Relaxed surfaces of SGa2Sb2 (R-3m)

Miller indices refer to the conventional cell with roughly a = 4.5 Å, c = 26.6 Å. A slab's termination, or an adsorbate's site, needn't be the most stable one. Unless it was free, the lattice is the bulk crystal's, which may come from another functional.

A (10-17) slab (12 Ga, 6 S and 12 Sb atoms), relaxed in r2SCAN+rVV10 with the first 14 atoms held:
30
Lattice="4.393 0 0 -2.1965 12.5159 0 0 0 30.7958" pbc="T T F"
Sb 0 11.3 11.716
Ga 0 6.94 12.504
Ga 2.197 1.155 12.928
Sb 0 9.311 13.716
S 0 5.397 14.057
Sb 0 1.482 14.398
Ga 2.197 9.639 15.186
Ga 0 3.853 15.61
Sb 2.197 12.01 16.398
S 2.197 8.095 16.739
Sb 2.197 4.181 17.08
Ga 0 12.337 17.868
Ga 2.197 6.552 18.292
Sb 2.197 2.192 19.08
Sb 0 4.126 8.211
S 2.197 12.396 8.616
Sb 2.197 8.558 8.939
Ga 0 1.877 9.491
Ga 2.197 4.546 9.67
Ga 2.197 10.84 10.239
S 2.197 2.312 10.902
Sb 2.197 6.777 11.059
Sb 0 6.715 19.737
S 0 11.18 19.894
Ga 0 2.652 20.557
Ga 0 8.946 21.126
Ga 2.197 11.615 21.305
Sb 0 4.934 21.857
S 0 1.096 22.18
Sb 2.197 9.366 22.584

A (11-23) slab (12 Ga, 6 S and 12 Sb atoms), relaxed in r2SCAN+rVV10 with the first 10 atoms held:
30
Lattice="7.6089 0 0 -1.2682 9.0923 0 0 0 26.3873" pbc="T T F"
Sb 1.268 4.057 11.403
Ga 6.341 4.845 11.599
S 6.341 6.97 12.128
Ga 0 0.002 12.657
Sb 5.073 0.79 12.853
Sb 5.073 3.527 13.534
Ga 2.536 4.314 13.73
S 2.536 6.439 14.259
Ga 2.536 8.564 14.788
Sb 1.268 0.259 14.984
S -0.954 8.69 7.269
Sb 0.435 4.776 7.591
Ga 0.473 7.285 8.181
Sb 4.894 1.993 8.316
Ga 7.34 1.164 8.716
Sb 5.32 4.686 9.131
Ga 2.533 5.13 9.264
S 2.231 7.601 9.542
Ga 3.904 0.686 10.406
Sb 1.326 1.352 10.784
Sb 1.21 2.965 15.604
Ga 6.241 3.631 15.982
S 6.646 5.808 16.845
Ga 6.344 8.279 17.124
Sb 3.557 8.723 17.256
Ga 2.805 3.153 17.672
Sb 5.251 2.324 18.071
Ga 0.795 6.124 18.207
Sb 0.833 8.633 18.796
S 2.222 4.719 19.119
